Relaxed structures from a DFT study of these cases:
- bulk tetragonal (P4mm) BaTiO3; stress-free
- bulk fcc Ag; stress-free
- a shorted capacitor of tetragonal (P4mm) BaTiO3 (001) between Ag(001) electrodes; 17 cation planes thick, ending in TiO2, fcc Ag strained to fit the film, abrupt single-domain model

They can include metastable forms, forms that only their symmetry keeps from distorting, and reference structures, such as a clean host or a free molecule. Many lattices were held, and may come from another functional. Learned potentials proposed many of the starting structures, and made any amorphous part.

The film's bulk crystal (BaTiO3), relaxed in r2SCAN+rVV10 with the lattice free:
{"group": "P4mm", "cell": {"a": 3.965, "c": 4.061}, "sites": [["Ba", "1a", 0, 0, 0.0001], ["O", "1b", 0.5, 0.5, 0.9689], ["O", "2c", 0, 0.5, 0.4821], ["Ti", "1b", 0.5, 0.5, 0.5169]]}

A periodic stack of film and electrode (10 Ag, 8 Ba, 26 O and 9 Ti atoms), relaxed in r2SCAN+rVV10 with its third lattice vector free:
53
Lattice="3.9652 0 0 0 3.9652 0 0 0 45.3841" pbc="T T T"
O 1.983 0 1.882
O 0 1.983 1.882
Ti 1.983 1.983 2.021
O 1.983 1.983 3.865
Ba 0 0 3.969
O 1.983 0 5.937
O 0 1.983 5.937
Ti 1.983 1.983 6.064
O 1.983 1.983 7.918
Ba 0 0 8.019
O 1.983 0 9.986
O 0 1.983 9.986
Ti 1.983 1.983 10.105
O 1.983 1.983 11.968
Ba 0 0 12.058
O 1.983 0 14.027
O 0 1.983 14.027
Ti 1.983 1.983 14.128
O 1.983 1.983 16.015
Ba 0 0 16.084
O 1.983 0 18.063
O 0 1.983 18.063
Ti 1.983 1.983 18.123
Ba 0 0 20.09
O 1.983 1.983 20.066
O 1.983 0 22.09
O 0 1.983 22.09
Ti 1.983 1.983 22.08
Ba 0 0 24.088
O 1.983 1.983 24.118
Ti 1.983 1.983 26.034
O 1.983 0 26.12
O 0 1.983 26.12
Ba 0 0 28.132
O 1.983 1.983 28.166
Ti 1.983 1.983 30.003
O 1.983 0 30.14
O 0 1.983 30.14
Ag 1.983 0 32.503
Ag 0 1.983 32.503
Ag 0 0 34.59
Ag 1.983 1.983 34.572
Ag 1.983 0 36.697
Ag 0 1.983 36.697
Ag 0 0 38.805
Ag 1.983 1.983 38.82
Ag 1.983 0 40.889
Ag 0 1.983 40.889
O 1.983 0 43.236
O 0 1.983 43.236
Ti 1.983 1.983 43.391
O 1.983 1.983 45.205
Ba 0 0 45.271
